Relaxed surfaces of BaLu2Te4 (Pnma)

Miller indices refer to the conventional cell with roughly a = 13.5 Å, b = 4.4 Å, c = 15.8 Å. A slab's termination, or an adsorbate's site, needn't be the most stable one. Unless it was free, the lattice is the bulk crystal's, which may come from another functional.

A (100) slab (4 Ba, 8 Lu and 16 Te atoms), relaxed in PBEsol:
28
Lattice="4.3448 0 0 0 15.8156 0 0 0 28.9064" pbc="T T F"
Ba 3.259 2.819 8.37
Te 1.086 5.335 8.409
Te 1.086 0.371 9.339
Te 3.259 9.111 9.688
Lu 3.259 6.284 10.29
Lu 3.259 14.338 10.337
Te 1.086 12.437 10.693
Te 3.259 3.434 11.601
Lu 1.086 9.552 11.627
Lu 1.086 1.576 12.328
Te 1.086 6.667 12.34
Te 3.259 15.431 12.964
Te 3.259 10.326 13.723
Ba 1.086 13.028 14.266
Ba 3.259 5.12 14.641
Te 1.086 2.418 15.184
Te 1.086 7.523 15.943
Lu 3.259 9.484 16.578
Te 3.259 14.575 16.567
Lu 3.259 1.644 17.28
Te 1.086 11.341 17.305
Te 3.259 4.529 18.213
Lu 1.086 6.43 18.569
Lu 1.086 14.192 18.617
Te 1.086 1.204 19.218
Te 3.259 8.279 19.567
Ba 1.086 10.727 20.536
Te 3.259 13.243 20.498

A (001) slab (4 Ba, 8 Lu and 16 Te atoms), relaxed in PBEsol:
28
Lattice="4.3448 0 0 0 13.4348 0 0 0 30.5361" pbc="T T F"
Te 1.086 6.656 7.961
Te 3.259 2.822 8.69
Ba 1.086 9.751 9.182
Lu 1.086 1.164 9.664
Lu 3.259 5.68 9.662
Te 3.259 12.392 9.738
Te 3.259 8.33 11.169
Te 1.086 4.94 11.759
Te 1.086 1.143 12.544
Lu 3.259 12.51 12.823
Lu 1.086 7.581 13.042
Te 1.086 10.61 13.698
Ba 3.259 3.51 14.01
Te 3.259 6.963 14.937
Te 3.259 0.245 15.599
Ba 3.259 10.227 16.526
Te 1.086 3.893 16.838
Lu 1.086 0.863 17.494
Lu 3.259 5.792 17.713
Te 1.086 7.861 17.992
Te 1.086 11.657 18.777
Te 3.259 1.612 19.367
Te 3.259 5.675 20.799
Lu 1.086 7.881 20.872
Lu 3.259 12.398 20.874
Ba 1.086 3.034 21.354
Te 3.259 9.54 21.846
Te 1.086 13.373 22.575

A (101) slab (4 Ba, 8 Lu and 16 Te atoms), relaxed in PBEsol with the first 13 atoms held:
28
Lattice="4.3448 0 0 0 20.7516 0 0 0 27.1114" pbc="T T F"
Te 3.259 14.692 11.434
Te 1.086 18.114 11.756
Lu 3.259 4.209 12.127
Te 3.259 9.691 12.084
Ba 3.259 20.747 12.527
Te 1.086 5.909 13.309
Lu 1.086 15.584 13.303
Te 1.086 12.734 14.217
Te 3.259 2.846 14.791
Lu 3.259 10.825 14.906
Te 1.086 19.995 15.119
Te 3.259 16.293 15.29
Te 1.086 8.924 15.709
Te 1.086 16.068 8.133
Lu 3.259 17.004 9.73
Te 3.259 6.263 9.824
Ba 1.086 12.213 10.923
Lu 1.086 7.675 11.13
Te 1.086 2.408 11.204
Ba 3.259 6.271 15.943
Lu 1.086 1.647 16.556
Lu 3.259 18.927 17.079
Ba 1.086 14.605 17.318
Te 3.259 11.854 17.827
Te 3.259 0.905 18.364
Lu 1.086 9.732 18.444
Te 1.086 17.685 18.592
Te 3.259 7.919 19.088

A (111) slab (12 Ba, 24 Lu and 48 Te atoms), relaxed in PBEsol:
84
Lattice="14.1199 0 0 1.3369 16.347 0 0 0 27.848" pbc="T T F"
Te 9.973 12.933 7.842
Te 14.651 8.061 8.144
Te 13.588 0.32 8.164
Te 7.036 9.572 8.468
Te 6.938 1.714 8.644
Lu 8.481 15.209 8.817
Ba 12.187 5.982 9.13
Te 4.362 6.43 9.062
Lu 3.078 15.389 9.237
Ba 12.731 14.323 9.348
Te 0.82 4.059 9.54
Te 5.86 14.405 9.592
Lu 9.409 10.643 9.668
Lu 14.762 10.342 9.758
Te 10.734 3.04 10.209
Te 1.888 12.985 10.154
Ba 4.252 3.275 10.259
Lu 6.801 7.306 10.32
Lu 1.859 6.648 10.475
Ba 5.024 11.236 10.65
Lu 13.401 1.866 10.752
Te 12.256 11.068 10.843
Te 9.656 7.945 11.092
Lu 8.172 1.978 11.304
Te 9.904 15.355 11.279
Te 1.908 0.54 11.583
Te 7.069 4.718 11.861
Te 2.202 9.347 11.867
Te 8.281 11.787 12.041
Te 13.333 6.911 12.157
Te 13.526 15.773 12.297
Lu 7.16 14.519 12.456
Te 5.739 8.57 12.697
Te 5.604 1.083 12.765
Ba 10.478 5.055 12.972
Te 3.014 5.279 13.002
Lu 1.994 14.451 12.989
Lu 13.625 9.617 13.349
Ba 11.376 13.172 13.424
Te 13.503 3.086 13.564
Lu 8.48 9.297 13.632
Te 4.709 13.301 13.588
Lu 5.64 6.005 14.216
Te 9.411 2 14.26
Te 14.737 12.216 14.284
Ba 2.744 2.129 14.424
Lu 0.495 5.685 14.499
Te 11.106 10.022 14.846
Lu 12.126 0.85 14.859
Ba 3.642 10.246 14.876
Te 8.516 14.218 15.083
Te 8.381 6.731 15.151
Lu 6.96 0.782 15.392
Te 1.931 15.875 15.551
Te 0.787 8.39 15.69
Te 5.839 3.514 15.807
Te 11.918 5.954 15.981
Te 7.051 10.584 15.987
Te 12.212 14.761 16.265
Lu 5.948 13.323 16.544
Te 5.553 16.293 16.569
Te 4.464 7.356 16.756
Te 1.863 4.234 17.005
Lu 14.839 13.435 17.096
Ba 9.096 4.065 17.198
Lu 12.261 8.653 17.373
Lu 7.319 7.995 17.528
Ba 9.868 12.027 17.589
Te 3.386 12.261 17.639
Te 12.232 2.317 17.694
Lu 13.478 4.959 18.09
Lu 4.711 4.658 18.18
Te 8.26 0.896 18.256
Te 13.3 11.242 18.308
Ba 1.389 0.979 18.5
Lu 12.379 16.259 18.611
Ba 1.933 9.319 18.718
Te 9.758 8.872 18.786
Lu 5.639 0.093 19.031
Te 7.182 13.587 19.204
Te 7.084 5.73 19.38
Te 13.589 7.241 19.704
Te 14.652 14.981 19.684
Te 4.147 2.368 20.006
